Relaxed structures: amorphous SiO2/HfO2 with an oxide layer of 50% La and 50% Tc

Each slab has the added oxide between SiO2 below and HfO2 above. Learned potentials melted, quenched and relaxed it. DFT then relaxed only its middle, for up to 12 steps.

A slab (Hf24La4O116Si24Tc4), relaxed in r2SCAN:
172
Lattice="10.5 0 0 0 10.5 0 0 0 31" pbc="T T F"
O 6.755 5.609 5.378
O 3.919 6.022 5.369
O 9.316 6.219 5.386
O 10.026 8.776 5.385
O 8.464 3.611 5.553
O 1.366 6.71 5.551
O 8.96 0.891 5.767
Si 8.218 5.173 5.952
Si 10.4 7.28 5.953
O 2.693 2.35 6.065
O 5.055 3.831 6.12
Si 5.292 5.45 6.052
O 0.951 0.298 6.233
Si 9.948 10.167 6.235
Si 2.692 6.386 6.403
Si 8.991 2.382 6.472
Si 4.161 2.634 6.737
O 0.071 2.704 6.744
O 4.995 1.237 6.76
Si 1.38 1.749 6.831
O 3.12 7.67 7.297
O 5.401 6.365 7.419
O 5.299 9.043 7.371
O 2.547 5.173 7.496
O 8.339 5.241 7.571
O 10.437 7.407 7.584
O 9.418 9.768 7.733
O 8.08 2.36 7.826
Si 5.199 0.071 7.886
Si 4.609 7.704 7.954
O 3.86 3.095 8.259
O 1.715 1.569 8.394
O 6.625 0.3 8.594
Si 9.597 8.398 8.583
Si 3.162 4.442 8.824
O 3.906 0.121 8.864
O 8.208 7.57 8.852
Si 8.342 5.941 9.012
Si 7.411 1.606 9.084
Si 2.691 0.987 9.517
O 1.651 4.076 9.481
O 9.989 5.817 9.501
O 4.676 7.84 9.579
O 10.403 8.731 9.921
O 6.326 2.452 10.006
O 3.897 5.231 9.986
O 7.646 5.157 10.242
Si 0.529 4.887 10.334
O 8.324 1.253 10.413
O 1.688 0.173 10.475
O 3.312 2.126 10.488
O 2.394 8.261 10.683
Si 1.12 9.221 10.844
Si 3.977 8.148 11.03
O 9.958 3.993 11.187
Si 7.131 1.935 11.374
O 1.571 5.647 11.411
Si 3.213 5.456 11.476
Si 8.447 4.558 11.597
O 4.568 9.451 11.789
Si 3.211 2.499 12.027
O 3.995 6.787 11.972
O 7.643 3.245 12.162
O 6.375 0.844 12.276
O 3.541 4.065 12.297
O 0.541 9.249 12.348
O 1.55 2.378 12.408
O 8.596 5.676 12.718
Si 5.026 0.115 12.901
O 3.948 1.395 12.899
Si 0.824 9.561 13.902
O 0.204 0.662 14.144
Tc 0.925 2.308 14.09
O 10.258 3.519 14.183
O 2.324 9.608 14.347
La 10.008 6.234 14.354
O 2.014 6.256 14.408
O 5.138 10.071 14.38
O 10.377 8.579 14.739
O 2.327 2.669 14.897
O 6.415 2.092 15.096
O 4.013 7.197 15.943
Tc 2.596 6.208 16.036
La 3.663 9.689 16.174
O 0.658 5.031 16.311
O 0.509 2.085 16.443
O 4.093 1.774 16.488
O 3.247 4.691 16.474
O 9.037 6.777 16.461
Tc 5.795 1.943 16.639
O 8.721 3.412 16.637
O 8.789 0.605 16.678
O 1.667 7.255 17.131
La 9.99 8.975 17.089
O 1.616 10.111 17.247
O 6.281 0.37 17.271
Tc 9.548 2.003 17.367
O 6.203 3.455 17.399
Hf 9.578 5.178 17.497
La 2 3.654 18.536
O 10.085 3.374 18.688
O 10.426 1.008 18.8
O 8.065 1.891 18.919
O 2.835 1.61 19.048
O 8.164 5.381 19.033
O 0.276 5.77 19.039
O 8.222 8.868 19.003
O 3.009 5.651 19.052
O 2.994 8.784 19.11
O 5.722 8.816 19.19
O 5.604 1.846 19.331
O 5.724 5.425 19.295
O 0.387 8.727 19.255
Hf 1.751 10.447 19.332
Hf 6.883 0.097 19.472
Hf 6.813 3.629 19.538
Hf 6.946 7.129 19.583
Hf 1.795 7.151 19.59
Hf 9.612 1.95 20.601
O 3.201 3.62 20.643
Hf 4.139 1.828 20.719
Hf 9.623 5.289 20.732
Hf 4.25 5.362 20.706
Hf 4.323 8.857 20.728
Hf 9.519 8.921 20.734
O 8.395 0.184 20.833
O 8.336 3.596 20.883
O 8.433 7.114 20.916
O 3.149 0.028 20.955
O 5.705 0.041 21.142
O 0.443 0.142 21.098
O 0.376 3.607 21.145
O 3.176 7.137 21.087
O 5.655 3.638 21.184
O 0.462 7.052 21.204
O 5.726 7.155 21.182
O 4.526 1.858 22.826
O 9.777 1.863 22.823
O 4.53 5.358 22.826
O 9.78 5.364 22.825
O 4.532 8.864 22.829
O 9.783 8.856 22.826
O 1.801 1.857 23.019
O 7.051 1.859 23.023
O 1.805 5.358 23.021
O 7.055 5.359 23.02
O 1.81 8.857 23.02
O 7.057 8.857 23.022
Hf 0.69 0.106 23.306
Hf 5.938 0.107 23.311
Hf 0.687 3.608 23.307
Hf 5.937 3.609 23.31
Hf 0.689 7.109 23.31
Hf 5.941 7.108 23.31
Hf 3.272 1.857 24.408
Hf 8.522 1.859 24.408
Hf 3.273 5.356 24.41
Hf 8.524 5.359 24.409
Hf 3.276 8.857 24.411
Hf 8.526 8.857 24.41
O 2.125 0.106 24.835
O 4.567 0.109 24.784
O 7.376 0.107 24.836
O 9.816 0.11 24.774
O 2.123 3.606 24.836
O 4.564 3.608 24.778
O 7.374 3.61 24.837
O 9.814 3.611 24.776
O 2.126 7.108 24.84
O 4.567 7.106 24.779
O 7.377 7.108 24.839
O 9.818 7.108 24.782

A slab (Hf24La4O116Si24Tc4), relaxed in r2SCAN:
172
Lattice="10.5 0 0 0 10.5 0 0 0 31" pbc="T T F"
O 10.09 9.16 5.224
O 9.346 1.275 5.308
O 10.116 6.56 5.293
O 9.196 4.045 5.439
O 2.081 8.043 5.533
Si 0.441 7.893 5.805
O 7.469 5.895 5.974
Si 9.2 10.285 5.999
Si 9.087 5.543 6.084
O 4.703 9.292 6.123
O 7.614 9.796 6.096
Si 9.341 2.633 6.228
O 5.853 1.203 6.29
O 4.55 5.86 6.28
Si 3.198 8.731 6.605
Si 6.062 10.117 6.635
Si 6.083 5.442 6.747
O 5.995 3.833 6.751
O 0.166 2.857 7.13
Si 6.465 2.39 7.233
O 8.076 2.392 7.208
O 2.293 9.936 7.199
O 0.282 7.858 7.446
O 10.027 10.475 7.405
O 1.754 5.787 7.548
Si 3.392 6.002 7.481
O 9.614 5.577 7.661
O 3.493 7.612 7.758
Si 1.002 10.329 8.099
O 6.267 6.156 8.19
Si 0.398 6.431 8.257
O 6.15 9.936 8.251
O 3.85 4.76 8.451
O 1.461 1.271 8.68
Si 0.568 2.601 8.672
O 6.029 2.026 8.75
O 1.482 3.781 9.256
Si 6.095 0.552 9.444
O 0.738 9.571 9.559
O 9.823 2.42 9.689
Si 2.958 4.239 9.734
Si 6.723 6.263 9.746
O 0.235 6.208 9.817
O 8.174 7.029 9.957
O 7.442 0.227 10.254
O 3.71 2.94 10.273
O 6.923 4.803 10.444
O 4.905 0.63 10.545
O 5.641 7.089 10.63
O 2.829 5.395 10.824
Si 9.545 6.837 10.771
Si 0.38 9.7 11.188
Si 4.503 2.03 11.312
Si 10.087 2.172 11.272
O 10.453 8.009 11.317
O 0.679 0.975 11.478
Si 8.059 0.343 11.73
O 5.825 2.838 11.829
O 9.324 9.892 11.806
O 8.659 1.823 11.943
O 10.421 3.616 11.947
Si 6.533 4.271 11.942
O 9.467 5.957 12.133
Si 5.324 6.982 12.239
O 1.64 9.304 12.229
La 1.859 6.715 12.253
O 3.62 1.705 12.596
O 5.639 5.432 12.651
O 3.871 7.43 12.685
Si 9.389 4.499 12.844
O 6.957 0.057 12.88
O 7.842 4.108 12.893
O 6.367 7.987 13.019
La 2.24 0.472 13.58
Si 6.318 9.403 13.782
O 0.443 2.182 14.029
O 2.171 4.557 14.346
O 10.044 4.561 14.334
O 4.827 9.833 14.419
O 10.369 9.836 14.905
Tc 1.047 3.464 15.021
O 7.082 9.327 15.252
O 2.239 2.15 15.652
O 2.044 7.461 16.194
Hf 5.405 9.557 16.337
Tc 9.695 9.626 16.439
O 0.475 3.687 16.666
O 9.04 8.039 16.653
O 8.717 0.516 16.935
O 4.767 7.675 16.927
O 8.443 5.427 17.111
O 3.817 0.072 17.157
Tc 3.155 7.092 17.403
O 0.511 9.769 17.563
La 1.478 1.683 17.747
O 3.191 5.436 17.668
O 6.36 10.488 17.892
O 0.109 6.613 18.379
Tc 8.967 6.245 18.475
O 3.544 2.569 18.645
Hf 4.575 0.843 18.821
Hf 7.917 1.243 18.824
O 9.667 2.277 18.78
O 2.674 7.904 18.862
O 7.918 7.513 19.142
O 6.17 2.055 19.408
O 2.68 0.033 19.804
O 8.899 5.045 19.863
O 8.38 10.148 19.938
O 1.45 2.304 20.119
O 1.423 4.801 20.246
Hf 3.132 3.656 20.309
O 4.959 4.559 20.332
O 5.185 7.565 20.288
O 5.23 10.075 20.344
Hf 10.205 3.212 20.531
Hf 6.846 8.804 20.56
Hf 3.571 8.861 20.601
O 8.284 2.139 20.916
O 3.599 2.103 21.545
O 10.255 7.071 21.516
O 3.101 7.156 21.611
Hf 1.879 0.856 21.67
La 5.982 2.401 21.721
Hf 5.103 5.985 21.659
Hf 9.031 0.436 21.808
Hf 8.657 5.964 21.835
Hf 1.451 6.056 21.802
O 7.091 7.221 21.786
O 0.035 1.885 22.008
O 0.186 9.923 22.143
O 6.885 4.624 22.242
O 10.257 4.591 22.248
O 7.202 9.969 22.219
O 3.342 4.736 22.251
O 3.189 9.848 22.272
O 1.698 0.661 23.887
O 5.21 0.656 23.891
O 8.71 0.66 23.889
O 1.693 5.909 23.884
O 5.209 5.905 23.886
O 8.697 5.911 23.887
O 1.699 3.385 24.078
O 5.202 3.379 24.075
O 8.699 3.384 24.079
O 1.704 8.635 24.073
O 5.207 8.632 24.079
O 8.705 8.633 24.084
Hf 3.45 4.498 24.365
Hf 6.95 4.502 24.37
Hf 10.448 4.503 24.368
Hf 3.455 9.751 24.37
Hf 6.957 9.751 24.373
Hf 10.454 9.755 24.371
Hf 1.699 1.918 25.469
Hf 5.202 1.917 25.47
Hf 8.702 1.917 25.47
Hf 1.701 7.168 25.464
Hf 5.204 7.165 25.467
Hf 8.703 7.165 25.471
O 3.452 0.626 25.838
O 6.958 0.627 25.842
O 10.455 0.627 25.844
O 3.451 5.876 25.829
O 6.952 5.876 25.843
O 10.448 5.877 25.839
O 3.451 3.067 25.895
O 6.948 3.068 25.899
O 10.449 3.069 25.897
O 3.452 8.315 25.895
O 6.952 8.317 25.901
O 10.457 8.318 25.897

A slab (Hf24La4O116Si24Tc4), relaxed in r2SCAN:
172
Lattice="10.5 0 0 0 10.5 0 0 0 31" pbc="T T F"
O 8.869 8.301 5.295
O 10.175 5.834 5.416
O 6.502 7.397 5.542
O 6.655 10.052 5.545
O 0.759 0.532 5.552
O 0.396 3.266 5.598
O 6.299 2.237 5.681
O 8.28 4 5.696
O 0.887 8.255 5.857
Si 7.415 8.677 5.939
Si 10.03 7.358 5.983
Si 9.808 4.388 6.09
O 5.803 4.938 6.094
Si 6.811 3.659 6.288
Si 0.844 1.93 6.403
Si 6.358 0.833 6.526
Si 0.954 9.727 6.538
Si 6.037 6.415 6.737
O 2.39 1.992 6.966
O 4.859 0.7 7.242
O 2.43 9.941 7.206
O 7.738 0.859 7.425
O 4.779 7.23 7.379
O 9.678 7.114 7.546
O 10.222 1.77 7.602
O 7.6 8.695 7.581
O 10.159 9.803 7.56
Si 3.263 0.778 7.676
O 9.866 4.404 7.705
O 6.827 3.411 7.884
O 7.197 6.24 7.896
Si 9.21 0.554 8.072
Si 8.287 7.394 8.314
O 2.878 5.903 8.446
O 4.265 3.652 8.703
Si 3.914 7.117 8.722
O 1.553 3.763 9.137
Si 5.854 3.427 9.169
Si 10.461 4.157 9.216
O 3.209 0.963 9.28
Si 2.986 4.509 9.313
O 3.002 8.343 9.252
O 9.025 0.561 9.651
O 5.948 1.946 9.823
O 5.136 6.938 9.81
O 7.962 7.188 9.88
O 9.613 3.073 10.08
O 6.425 4.674 10.064
O 10.366 5.525 10.097
Si 6.562 6.293 10.265
Si 2.261 8.441 10.702
Si 9.175 1.707 10.842
O 0.744 7.883 10.78
Si 3.266 0.747 10.864
O 3.279 4.932 10.863
Si 6.37 0.883 11.025
O 6.902 9.877 11.24
O 2.36 9.956 11.236
Si 0.18 6.442 11.395
O 4.757 0.533 11.5
O 7.675 1.764 11.576
O 2.638 2.008 11.703
O 3.194 7.548 11.689
O 6.628 6.579 11.849
O 10.12 1.038 11.921
Si 3.017 5.938 12.16
O 9.349 6.785 12.238
O 1.371 5.852 12.34
La 8.945 9.822 12.828
O 4.883 2.998 12.958
Si 7.885 6.551 12.976
La 5.321 8.598 12.967
O 4.087 5.873 13.327
Tc 3.283 2.404 13.396
O 7.539 8.004 13.639
O 6.449 0.293 13.805
O 7.706 5.22 13.764
O 0.306 8.612 13.933
O 2.339 3.657 14.003
O 3.259 1.042 14.427
O 0.092 1.784 14.806
La 5.679 4.829 14.948
O 4.497 8.728 15.009
O 7.459 2.457 15.191
Tc 7.143 0.805 15.316
O 8.616 10.412 15.276
Tc 0.671 7.881 15.45
O 2.34 7.339 15.489
O 4.736 2.949 15.793
O 10.133 6.566 15.782
Si 3.871 7.916 16.261
Tc 0.011 2.363 16.394
O 9.843 3.972 16.422
O 4.585 6.47 16.483
O 7.251 5.622 16.6
O 6.173 0.44 16.656
O 0.456 9.005 16.66
O 1.6 2.332 17.09
La 3.888 1.536 17.197
O 9.526 1.343 17.286
O 3.153 8.779 17.415
Hf 9.141 5.611 17.634
O 5.798 8.47 17.625
Hf 6.136 6.507 17.971
O 8.961 7.499 18.16
O 0.127 5.261 18.872
O 4.908 5.24 19.006
O 7.437 2.146 19.073
O 4.525 2.523 19.115
O 7.688 5.092 19.066
O 0.802 10.281 19.194
O 4.277 10.45 19.195
Hf 2.558 9.115 19.403
O 7.867 9.874 19.396
Hf 9.713 8.879 19.548
Hf 5.939 9.157 19.515
Hf 6.165 3.484 19.645
O 1.146 7.732 19.709
O 6.494 7.251 19.997
O 4.038 7.916 20.123
Hf 0.643 5.971 20.637
Hf 7.883 1.061 20.704
O 9.614 2.078 20.738
Hf 4.211 1.24 20.832
O 2.437 2.14 20.806
Hf 4.362 6.079 20.753
O 9.432 7.381 20.845
Hf 0.766 1.066 20.852
Hf 7.956 6.05 20.887
O 2.554 5.312 21.106
O 6.052 2.25 21.22
O 2.585 10.093 21.235
O 6.098 4.943 21.298
O 9.537 4.872 21.33
O 9.63 10.068 21.269
O 5.995 10.182 21.28
O 0.799 0.832 22.92
O 4.302 0.827 22.919
O 7.807 0.831 22.924
O 0.802 6.083 22.932
O 4.304 6.078 22.929
O 7.81 6.08 22.928
O 0.806 3.555 23.128
O 4.302 3.551 23.118
O 7.807 3.554 23.123
O 0.806 8.802 23.12
O 4.307 8.8 23.114
O 7.811 8.803 23.117
Hf 2.555 4.669 23.415
Hf 6.055 4.669 23.409
Hf 9.556 4.672 23.416
Hf 2.557 9.918 23.4
Hf 6.058 9.918 23.403
Hf 9.558 9.922 23.406
Hf 0.804 2.08 24.51
Hf 4.303 2.08 24.505
Hf 7.805 2.083 24.51
Hf 0.807 7.336 24.515
Hf 4.308 7.334 24.51
Hf 7.809 7.334 24.51
O 2.552 0.787 24.871
O 6.054 0.787 24.876
O 9.555 0.789 24.88
O 2.556 3.229 24.943
O 6.051 3.229 24.933
O 9.554 3.231 24.942
O 2.557 6.041 24.886
O 6.06 6.038 24.88
O 9.556 6.042 24.89
O 2.56 8.483 24.933
O 6.058 8.481 24.931
O 9.558 8.485 24.938

A slab (Hf24La4O116Si24Tc4), relaxed in r2SCAN:
172
Lattice="10.5 0 0 0 10.5 0 0 0 31" pbc="T T F"
O 4.819 0.511 5.372
O 2.461 5.691 5.536
O 5.513 8.206 5.524
O 1.726 8.403 5.639
O 7.354 10.024 5.64
O 10.147 10.12 5.612
O 2.208 0.648 5.7
O 3.628 3.132 5.726
O 5.112 5.533 5.713
O 7.657 6.452 5.677
O 10.402 6.494 5.906
Si 3.611 1.467 6.049
Si 5.764 9.775 5.967
Si 3.704 4.766 6.138
Si 6.106 6.777 6.116
Si 1.202 9.896 6.119
Si 1.471 6.856 6.173
Si 8.765 9.824 6.457
Si 8.962 6.721 6.648
O 8.879 8.307 7.053
O 8.666 0.412 7.646
O 3.866 1.414 7.649
O 5.441 9.821 7.574
O 6.324 6.992 7.721
O 1.096 9.805 7.723
O 8.414 3.063 7.794
O 3.632 4.993 7.759
O 1.766 6.825 7.782
O 8.94 5.704 7.927
Si 7.987 1.631 8.443
Si 5.03 0.634 8.466
O 6.371 1.542 8.516
Si 3.048 6.274 8.604
Si 8.961 4.293 8.724
O 4.09 7.516 8.802
O 0.04 3.918 9.085
Si 5.668 7.398 9.121
Si 1.264 10.269 9.213
O 1.052 1.385 9.259
O 2.716 9.638 9.548
O 7.796 4.303 9.912
O 8.621 1.479 9.959
Si 0.895 2.837 9.982
O 5.934 6.13 10.042
O 6.263 8.625 10.009
O 4.605 0.574 10.055
O 2.817 5.724 10.092
O 0.333 9.552 10.341
O 2.385 3.241 10.411
O 4.909 3.901 10.485
Si 6.351 4.699 10.589
Si 3.388 4.415 10.877
Si 3.512 10.142 10.854
O 0.009 2.712 11.326
Si 9.247 1.713 11.438
Si 6.004 8.829 11.627
O 4.381 9.105 11.739
O 2.236 0.138 11.815
Si 0.721 9.934 11.883
O 6.596 4.848 12.171
O 9.948 0.41 12.255
O 6.811 10.019 12.309
O 3.225 4.808 12.437
O 6.397 7.464 12.415
O 8.171 2.164 12.51
O 0.769 8.712 12.923
Si 6.312 6.064 13.182
Si 3.332 5.678 13.82
O 2.671 7.186 13.756
La 7.784 0.593 13.929
O 4.93 5.949 14.002
Si 1.265 7.86 14.226
O 7.474 5.752 14.309
O 6.747 3.089 14.498
O 9.604 9.548 14.71
O 0.305 6.74 14.825
O 6.729 8.287 14.919
O 2.681 4.899 15.054
Tc 7.357 4.318 15.499
O 1.435 8.95 15.562
O 9.074 4.313 15.789
O 1.982 1.676 16.013
O 4.215 8.239 16.274
Tc 10.206 9.704 16.333
O 4.538 2.619 16.439
La 0.928 5.214 16.371
Tc 5.947 8.463 16.396
O 9.356 0.821 16.491
O 6.184 5.093 16.496
O 6.312 10.096 16.832
O 7.267 2.933 16.958
O 9.306 8.552 17.13
Tc 3.147 2.031 17.209
O 3.546 0.223 17.527
O 6.563 7.397 17.571
Hf 2.701 8.864 17.692
O 0.917 10.107 17.676
O 1.518 7.204 17.834
Hf 8.85 2.251 17.909
O 2.394 3.464 17.901
O 10.208 3.625 18.139
La 5.643 3.88 18.704
O 4.12 2.029 19.102
O 4.42 8.598 19.13
La 5.76 0.224 19.256
O 9.462 1.009 19.343
O 7.313 2.172 19.389
O 4.574 5.78 19.385
O 7.188 5.497 19.612
O 2.033 9.035 19.646
O 2.028 5.353 19.703
O 7.131 8.863 19.665
Hf 0.927 7.12 19.801
O 1.555 1.842 19.862
Hf 0.78 3.78 19.895
Hf 5.98 7.159 19.883
Hf 0.562 0.019 20.149
O 10.036 8.605 20.137
O 10.044 5.747 20.165
O 9.682 3.426 21.034
O 4.392 0.198 21.098
Hf 3.265 1.973 21.077
O 4.451 3.643 21.066
Hf 3.493 5.388 21.124
Hf 8.412 1.831 21.166
Hf 8.378 5.175 21.167
Hf 3.432 8.928 21.183
Hf 8.393 9.055 21.212
O 4.663 7.253 21.457
O 7.16 0.198 21.573
O 9.72 0.194 21.631
O 1.98 3.679 21.642
O 7.483 7.138 21.6
O 2.006 7.219 21.552
O 1.955 0.056 21.674
O 7.267 3.569 21.702
O 3.16 1.894 23.282
O 8.412 1.894 23.299
O 3.155 5.393 23.281
O 8.407 5.398 23.299
O 3.161 8.907 23.282
O 8.416 8.904 23.3
O 0.63 1.894 23.486
O 5.886 1.896 23.492
O 0.627 5.393 23.482
O 5.882 5.398 23.485
O 0.633 8.896 23.487
O 5.887 8.899 23.491
Hf 1.747 0.146 23.768
Hf 7.002 0.147 23.785
Hf 1.743 3.644 23.765
Hf 6.997 3.647 23.781
Hf 1.742 7.145 23.764
Hf 6.997 7.147 23.782
Hf 4.407 1.895 24.872
Hf 9.664 1.892 24.882
Hf 4.405 5.396 24.87
Hf 9.661 5.392 24.881
Hf 4.41 8.899 24.87
Hf 9.666 8.894 24.882
O 3.116 0.151 25.243
O 3.112 3.647 25.238
O 3.113 7.148 25.233
O 0.313 0.143 25.302
O 5.556 0.146 25.304
O 8.37 0.146 25.261
O 0.309 3.643 25.3
O 5.552 3.649 25.299
O 8.366 3.645 25.255
O 0.309 7.14 25.297
O 5.552 7.146 25.301
O 8.367 7.147 25.256

A slab (Hf24La4O116Si24Tc4), relaxed in r2SCAN:
172
Lattice="10.5 0 0 0 10.5 0 0 0 31" pbc="T T F"
O 3.032 5.545 5.302
O 1.016 7.548 5.337
O 3.666 2.724 5.379
O 10.329 9.98 5.528
O 8.821 7.913 5.604
O 6.169 8.656 5.727
O 4.324 0.111 5.764
O 1.853 0.997 5.91
O 9.912 2.078 6.024
O 6.963 6.157 5.967
Si 2.386 6.914 5.984
O 3.54 8.05 5.965
Si 10.304 8.427 6.005
Si 3.625 4.202 6.069
Si 3.38 1.358 6.231
Si 0.332 0.782 6.346
Si 7.364 7.682 6.271
Si 4.714 9.126 6.308
O 5.187 4.408 6.436
O 7.902 3.769 6.455
O 10.488 4.592 6.747
Si 6.7 4.818 6.813
Si 9.413 3.357 6.891
O 2.556 3.998 7.292
O 1.871 6.428 7.468
O 10.494 8.426 7.636
Si 1.29 4.928 7.704
O 3.558 1.579 7.838
O 0.295 0.471 7.949
O 7.48 7.823 7.87
O 4.841 9.188 7.91
O 6.757 5.049 8.425
O 9.469 2.91 8.452
Si 10.331 9.633 8.725
O 4.723 3.605 9.052
Si 4.24 2.025 9.239
O 0.836 4.522 9.23
Si 7.781 8.191 9.395
O 8.899 9.353 9.389
Si 5.157 9.653 9.419
O 5.287 0.768 9.506
Si 5.609 4.852 9.538
O 4.706 6.212 9.707
Si 10.144 3.517 9.804
O 6.5 8.957 9.98
O 0.712 9.985 10.082
O 8.146 6.843 10.211
O 4.047 8.819 10.309
O 3.312 1.999 10.525
O 0.098 2.182 10.611
O 9.16 4.447 10.726
O 6.526 4.66 10.839
Si 4.396 7.33 10.846
Si 7.937 5.465 11.094
Si 0.499 0.7 11.181
O 2.895 6.822 11.452
O 5.446 7.303 12.03
O 1.784 0.829 12.124
O 9.849 0.132 12.217
Si 3.118 1.787 12.15
O 0.792 8.472 12.545
O 0.624 5.702 12.622
O 7.685 5.968 12.609
Tc 1.677 6.974 12.736
O 2.942 3.209 12.834
O 4.28 0.843 12.852
Si 6.222 6.461 13.225
Si 10.159 9.545 13.362
O 8.932 8.531 13.564
O 5.239 5.379 13.79
O 9.197 4.233 14.027
O 2.349 6.979 14.283
O 6.624 7.571 14.349
Si 4.436 0.94 14.507
O 0.399 9.914 14.694
La 3.833 3.966 14.841
Si 8.09 7.98 14.848
O 2.864 1.283 14.933
O 5.28 2.24 14.903
O 10.299 2.035 15.114
Tc 10.116 3.743 15.326
O 1.089 4.641 15.293
O 4.845 10.122 15.369
O 8.796 6.851 15.716
O 7.918 9.388 15.755
Hf 1.375 0.728 16.042
O 9.235 4.148 16.777
O 3.475 5.486 16.772
O 2.382 9.78 16.958
O 8.089 1.349 17.144
O 6.444 4.862 17.119
La 1.738 7.117 17.132
O 1.541 2.286 17.188
Hf 4.366 9.984 17.312
O 9.995 10.023 17.295
Tc 8.271 10.175 17.34
Hf 8.246 5.984 17.546
O 4.486 1.382 17.793
Hf 5.006 6.017 17.929
O 3.874 7.864 17.901
O 6.511 9.84 17.916
O 6.779 7.26 17.988
O 9.928 7.037 18.22
La 6.55 2.891 18.568
La 2.93 2.678 18.945
O 8.475 9.512 19.136
O 4.72 4.461 19.242
O 8.18 4.857 19.265
O 2.092 6.308 19.31
O 0.64 1.219 19.48
O 4.584 9.592 19.555
O 0.85 3.797 19.696
Hf 6.553 8.58 19.707
O 1.379 8.927 19.658
O 8.656 2.297 19.777
O 5.147 6.946 20.03
Hf 3.216 7.982 20.046
Hf 9.92 8.152 19.971
O 5.678 1.858 20.38
Tc 10.238 2.479 20.353
O 7.984 7.37 20.54
O 2.922 1.235 20.809
Hf 1.457 5.394 21.089
Hf 8.386 5.485 21.132
O 10.293 6.526 21.089
Hf 4.774 0.381 21.185
Hf 4.695 5.271 21.185
Hf 1.36 10.459 21.168
O 3.065 4.076 21.529
O 6.316 9.447 21.494
O 9.954 4.058 21.602
O 6.573 4.588 21.577
O 3.074 6.629 21.553
O 10.188 9.347 21.592
O 3.036 9.337 21.651
O 10.371 1.585 21.813
O 1.317 0.096 23.286
O 4.824 0.098 23.281
O 8.327 0.092 23.29
O 1.313 5.343 23.287
O 4.822 5.343 23.283
O 8.319 5.342 23.286
O 1.317 2.818 23.475
O 4.82 2.821 23.476
O 8.318 2.814 23.476
O 1.321 8.071 23.478
O 4.825 8.073 23.466
O 8.327 8.068 23.478
Hf 3.068 3.939 23.768
Hf 6.571 3.939 23.77
Hf 10.066 3.938 23.768
Hf 3.074 9.19 23.764
Hf 6.578 9.19 23.765
Hf 10.074 9.191 23.775
Hf 1.319 1.354 24.867
Hf 4.821 1.355 24.865
Hf 8.32 1.354 24.871
Hf 1.318 6.605 24.867
Hf 4.821 6.608 24.86
Hf 8.32 6.603 24.868
O 3.076 0.066 25.232
O 6.572 0.067 25.234
O 10.075 0.065 25.247
O 3.069 5.318 25.232
O 6.571 5.317 25.238
O 10.068 5.314 25.238
O 3.069 2.507 25.295
O 6.569 2.508 25.299
O 10.068 2.506 25.296
O 3.075 7.757 25.289
O 6.569 7.758 25.29
O 10.071 7.755 25.303
